Relaxed structures: Fm-3m CeO2(110) on I-42d CuBSe2(101)

3 cells of CeO2(110) on 2 of CuBSe2(101), with [001] along [010]; the film is strained by −2.8% and −4.5% in the plane and +4.0% along its normal. The learned potential PET-MAD placed the film on the substrate, for up to three pairs of terminations. DFT then relaxed up to 6 Å on each side of the interface, with the rest of the substrate held and the rest of the film rigid, and the same atoms of each slab alone.

The strained slab of Fm-3m CeO2(110) alone (30 Ce and 60 O atoms), relaxed in r2SCAN+rVV10:
90
Lattice="5.2733 0 0 0 10.9908 0 0 0 32" pbc="T T F"
O 2.141 0.047 7.036
O 4.712 0.047 7.036
O 2.141 3.711 7.036
O 4.712 3.71 7.036
O 2.141 7.375 7.036
O 4.712 7.374 7.036
Ce 3.426 1.88 7.162
Ce 3.426 5.543 7.162
Ce 3.426 9.207 7.162
Ce 0.789 0.047 8.949
Ce 0.789 3.711 8.949
Ce 0.789 7.375 8.949
O 2.133 1.879 9.016
O 4.72 1.879 9.016
O 2.133 5.543 9.016
O 4.72 5.543 9.016
O 2.133 9.207 9.016
O 4.72 9.206 9.016
O 2.089 0.048 11.008
O 4.764 0.048 11.008
Ce 3.426 1.88 11.03
O 2.089 3.712 11.008
O 4.764 3.712 11.008
Ce 3.426 5.543 11.03
O 2.089 7.375 11.008
O 4.764 7.375 11.008
Ce 3.426 9.207 11.03
Ce 0.79 0.049 13.006
O 2.127 1.88 13.007
O 4.726 1.881 13.006
Ce 0.79 3.712 13.006
O 2.127 5.543 13.007
O 4.726 5.544 13.006
Ce 0.79 7.376 13.006
O 2.127 9.207 13.007
O 4.726 9.208 13.006
O 2.089 0.049 15.001
O 4.764 0.048 15.002
Ce 3.427 1.881 15.001
O 2.089 3.712 15.001
O 4.764 3.711 15.002
Ce 3.427 5.544 15.001
O 2.089 7.376 15.001
O 4.764 7.375 15.002
Ce 3.427 9.208 15.001
Ce 0.79 0.049 16.996
O 2.127 1.88 16.996
O 4.726 1.881 16.996
Ce 0.79 3.712 16.996
O 2.127 5.543 16.996
O 4.726 5.544 16.996
Ce 0.79 7.376 16.996
O 2.127 9.207 16.996
O 4.726 9.208 16.996
O 2.089 0.049 18.991
O 4.764 0.048 18.991
Ce 3.427 1.881 18.991
O 2.089 3.712 18.991
O 4.764 3.711 18.991
Ce 3.427 5.544 18.991
O 2.089 7.376 18.991
O 4.764 7.375 18.991
Ce 3.427 9.208 18.991
Ce 0.79 0.05 20.942
Ce 0.79 3.714 20.942
Ce 0.79 7.377 20.942
O 2.128 1.879 20.978
O 4.725 1.88 20.977
O 2.128 5.543 20.978
O 4.725 5.543 20.977
O 2.128 9.206 20.978
O 4.725 9.207 20.977
O 2.079 0.047 22.961
O 4.766 0.047 22.965
Ce 3.424 1.881 23.041
O 2.079 3.711 22.961
O 4.766 3.711 22.965
Ce 3.424 5.544 23.041
O 2.079 7.375 22.961
O 4.766 7.374 22.965
Ce 3.424 9.208 23.041
Ce 0.79 0.05 24.818
Ce 0.79 3.714 24.818
Ce 0.79 7.377 24.818
O 2.081 1.875 24.93
O 4.778 1.879 24.936
O 2.081 5.538 24.93
O 4.778 5.543 24.936
O 2.081 9.202 24.93
O 4.778 9.207 24.936

The interface (16 B, 30 Ce, 16 Cu, 60 O and 32 Se atoms), relaxed in r2SCAN+rVV10:
154
Lattice="5.2733 0 0 0 10.9908 0 0 0 51.2" pbc="T T F"
Se 1.959 2.655 6.77
Se 4.596 8.151 6.77
Cu 0.083 1.523 7.04
Cu 2.72 7.018 7.04
Cu 0.25 3.924 7.822
Cu 2.887 9.419 7.822
Se 3.881 0.511 8.371
Se 1.244 6.006 8.371
B 2.577 2.156 8.67
B 5.213 7.652 8.67
Se 3.709 3.82 9.299
Se 1.072 9.315 9.299
B 0.003 0.025 9.868
B 2.639 5.52 9.868
Se 1.303 1.599 10.235
Se 3.94 7.095 10.235
Cu 5.271 3.41 11.025
Cu 2.634 8.906 11.025
Se 1.562 5.089 11.6
Se 4.199 10.585 11.6
Cu 2.637 1.285 12.175
Cu 0 6.781 12.175
Se 3.955 3.092 12.966
Se 1.318 8.588 12.966
B 2.637 4.666 13.331
B 0 10.161 13.331
Se 1.075 0.86 13.91
Se 3.712 6.356 13.91
B 0 2.55 14.488
B 2.637 8.046 14.488
Se 1.318 4.124 14.853
Se 3.955 9.619 14.853
Cu 2.637 0.435 15.645
Cu 0 5.931 15.645
Se 4.198 2.125 16.223
Se 1.562 7.621 16.223
Cu 2.637 3.815 16.801
Cu 0 9.311 16.801
Se 1.318 0.127 17.593
Se 3.955 5.622 17.593
B 0 1.7 17.958
B 2.637 7.196 17.958
Se 1.075 3.39 18.536
Se 3.712 8.886 18.536
B 5.257 5.08 19.105
B 2.631 10.592 19.09
Se 3.945 1.159 19.481
Se 1.3 6.647 19.473
Cu 2.607 2.944 20.335
Cu 5.265 8.439 20.358
Se 4.195 4.654 20.83
Se 1.553 10.203 20.79
Cu 2.539 6.225 21.437
Cu 5.175 0.801 21.486
Se 3.776 8.096 22.144
Se 1.224 2.614 22.223
B 2.625 9.834 22.506
B 5.225 4.323 22.596
B 0.244 7.766 22.922
B 2.939 2.237 23.12
Se 3.708 0.398 23.336
Se 1.037 5.947 23.266
Se 1.23 9.211 23.842
Se 3.913 3.713 24.036
O 2.372 1.737 26.517
O 5.068 1.699 26.607
O 2.38 5.383 26.598
O 5.075 5.392 26.573
O 5.085 9.034 26.588
Ce 1.078 3.552 26.692
Ce 1.105 7.213 26.714
O 2.399 9.059 26.681
Ce 1.087 10.881 26.724
Ce 3.728 1.725 28.497
Ce 3.726 5.383 28.502
Ce 3.729 9.047 28.522
O 2.38 3.541 28.553
O 5.071 3.556 28.553
O 2.39 7.201 28.584
O 5.075 7.211 28.571
O 2.384 10.913 28.574
O 5.07 10.876 28.577
O 2.429 1.728 30.567
O 5.026 1.725 30.553
Ce 1.092 3.553 30.583
O 2.428 5.377 30.56
O 5.026 5.381 30.559
Ce 1.091 7.213 30.585
O 5.029 9.046 30.567
O 2.428 9.053 30.557
Ce 1.092 10.886 30.587
Ce 3.728 1.722 32.556
O 2.39 3.554 32.556
O 5.065 3.553 32.556
Ce 3.728 5.386 32.556
O 2.39 7.217 32.556
O 5.065 7.216 32.556
Ce 3.728 9.049 32.556
O 2.39 10.881 32.556
O 5.065 10.88 32.556
O 2.429 1.721 34.551
O 5.027 1.722 34.55
Ce 1.091 3.554 34.55
O 2.429 5.385 34.551
O 5.027 5.386 34.55
Ce 1.091 7.217 34.55
O 2.429 9.048 34.551
O 5.027 9.049 34.55
Ce 1.091 10.881 34.55
Ce 3.728 1.722 36.545
O 2.39 3.554 36.545
O 5.065 3.553 36.546
Ce 3.728 5.386 36.545
O 2.39 7.217 36.545
O 5.065 7.216 36.546
Ce 3.728 9.049 36.545
O 2.39 10.881 36.545
O 5.065 10.88 36.546
O 2.429 1.721 38.54
O 5.027 1.722 38.54
Ce 1.091 3.554 38.54
O 2.429 5.385 38.54
O 5.027 5.386 38.54
Ce 1.091 7.217 38.54
O 2.429 9.048 38.54
O 5.027 9.049 38.54
Ce 1.091 10.881 38.54
Ce 3.728 1.723 40.491
O 2.39 3.553 40.526
O 5.066 3.552 40.527
Ce 3.728 5.387 40.491
O 2.39 7.217 40.526
O 5.066 7.216 40.527
Ce 3.728 9.05 40.491
O 2.39 10.88 40.526
O 5.066 10.88 40.527
O 2.431 1.72 42.514
O 5.017 1.72 42.511
O 2.431 5.384 42.514
O 5.017 5.384 42.511
O 2.431 9.048 42.514
O 5.017 9.048 42.511
Ce 1.089 3.554 42.59
Ce 1.089 7.218 42.59
Ce 1.089 10.881 42.59
Ce 3.728 1.723 44.368
Ce 3.728 5.387 44.368
Ce 3.728 9.05 44.368
O 5.019 3.548 44.48
O 2.442 3.553 44.485
O 2.442 7.216 44.485
O 5.019 7.211 44.48
O 2.442 10.88 44.485
O 5.019 10.875 44.48
